Relaxed surfaces of Nb8Mo (Fmmm)

Miller indices refer to the conventional cell with roughly a = 4.6 Å, b = 9.8 Å, c = 13.9 Å. A slab's termination, or an adsorbate's site, needn't be the most stable one. Unless it was free, the lattice is the bulk crystal's, which may come from another functional.

A (001) slab (2 Mo and 16 Nb atoms), relaxed in r2SCAN+rVV10:
18
Lattice="4.6387 0 0 2.3193 4.9177 0 0 0 26.365" pbc="T T F"
Nb 0 0 7.443
Nb 2.319 1.603 7.519
Nb 4.639 3.314 7.519
Mo 2.319 0 9.713
Nb 4.639 1.598 9.708
Nb 2.319 3.32 9.708
Nb 0 0 12.039
Nb 2.319 1.628 12
Nb 4.639 3.289 12
Nb 2.319 0 14.326
Nb 4.639 1.628 14.365
Nb 2.319 3.289 14.365
Mo 0 0 16.652
Nb 2.319 1.598 16.657
Nb 4.639 3.32 16.657
Nb 4.639 1.603 18.846
Nb 2.319 3.314 18.846
Nb 2.319 0 18.922

A (133) slab (5 Mo and 40 Nb atoms), relaxed in r2SCAN+rVV10:
45
Lattice="8.5041 0 0 2.8438 8.0319 0 0 0 24.1091" pbc="T T F"
Nb 4.699 1.321 7.489
Nb 7.615 1.309 7.526
Nb 1.905 1.386 7.468
Nb 5.609 4.036 7.513
Nb 8.59 4.032 7.505
Nb 3.742 6.694 7.509
Nb 6.605 6.71 7.494
Nb 9.459 6.706 7.465
Mo 2.815 4.017 7.614
Nb 2.8 0.012 9.724
Nb 5.697 0.003 9.735
Mo 8.5 0.003 9.74
Nb 3.763 2.689 9.735
Nb 6.601 2.685 9.709
Nb 1.91 5.381 9.728
Nb 4.743 5.361 9.739
Nb 9.417 2.666 9.772
Nb 7.586 5.347 9.752
Nb 7.586 1.362 12.028
Nb 5.718 4.011 12.048
Nb 3.755 6.717 12.026
Nb 6.599 6.709 12.046
Nb 1.905 1.328 12.063
Nb 4.749 1.32 12.083
Nb 2.787 4.026 12.061
Mo 8.504 4.019 12.055
Nb 9.422 6.675 12.081
Nb 7.591 5.371 14.337
Mo 5.664 0.002 14.369
Nb 8.467 0.002 14.374
Nb 3.761 2.676 14.37
Nb 6.594 2.656 14.381
Nb 9.423 2.69 14.357
Nb 4.741 5.348 14.374
Nb 1.903 5.352 14.4
Nb 5.704 8.025 14.385
Mo 5.689 4.02 16.495
Nb 1.899 1.327 16.615
Nb 4.762 1.343 16.601
Nb 7.55 1.331 16.644
Nb 2.896 4.001 16.596
Nb 8.418 4.005 16.604
Nb 3.805 6.716 16.62
Nb 6.599 6.651 16.641
Nb 9.393 6.728 16.583

A (100) slab (5 Mo and 40 Nb atoms), relaxed in r2SCAN+rVV10:
45
Lattice="8.5041 0 0 2.8166 8.0241 0 0 0 24.0574" pbc="T T F"
Nb 3.779 2.678 7.431
Nb 7.542 5.346 7.431
Nb 5.713 0.006 7.481
Nb 9.423 2.636 7.481
Nb 6.579 2.716 7.477
Nb 4.742 5.308 7.477
Nb 1.898 5.388 7.481
Nb 5.608 8.018 7.481
Mo 0 0 7.583
Nb 7.579 1.305 9.726
Nb 1.908 1.352 9.706
Nb 4.736 1.367 9.707
Nb 2.859 4.016 9.707
Mo 5.66 4.012 9.704
Nb 8.462 4.008 9.707
Nb 3.741 6.719 9.726
Nb 6.584 6.657 9.707
Nb 9.413 6.672 9.706
Mo 0 0 12.029
Nb 5.706 0.007 12.029
Nb 9.424 2.642 12.029
Nb 3.76 2.665 12.029
Nb 6.575 2.722 12.029
Nb 4.746 5.303 12.029
Nb 1.896 5.382 12.029
Nb 7.561 5.359 12.029
Nb 5.614 8.017 12.029
Nb 7.579 1.305 14.331
Nb 3.741 6.719 14.331
Nb 1.908 1.352 14.351
Nb 4.736 1.367 14.351
Nb 2.859 4.016 14.351
Mo 5.66 4.012 14.353
Nb 8.462 4.008 14.351
Nb 6.584 6.657 14.351
Nb 9.413 6.672 14.351
Mo 0 0 16.474
Nb 5.713 0.006 16.577
Nb 9.423 2.636 16.577
Nb 3.779 2.678 16.627
Nb 6.579 2.716 16.58
Nb 4.742 5.308 16.58
Nb 7.542 5.346 16.627
Nb 1.898 5.388 16.577
Nb 5.608 8.018 16.577

A (010) slab (3 Mo and 24 Nb atoms), relaxed in r2SCAN+rVV10:
27
Lattice="4.6387 0 0 2.3193 6.938 0 0 0 27.8623" pbc="T T F"
Nb 4.639 2.214 7.538
Nb 2.319 4.724 7.538
Nb 2.319 0 7.556
Mo 0 0 9.013
Nb 2.319 2.315 8.966
Nb 4.639 4.623 8.966
Nb 2.319 0 10.602
Nb 4.639 2.288 10.6
Nb 2.319 4.65 10.6
Nb 2.319 2.284 12.325
Nb 4.639 4.654 12.325
Nb 0 0 12.35
Mo 2.319 0 13.931
Nb 4.639 2.313 13.931
Nb 2.319 4.625 13.931
Nb 0 0 15.512
Nb 2.319 2.284 15.537
Nb 4.639 4.654 15.537
Nb 2.319 0 17.261
Nb 4.639 2.288 17.262
Nb 2.319 4.65 17.262
Mo 0 0 18.849
Nb 2.319 2.315 18.896
Nb 4.639 4.623 18.896
Nb 2.319 0 20.306
Nb 4.639 2.214 20.324
Nb 2.319 4.724 20.324
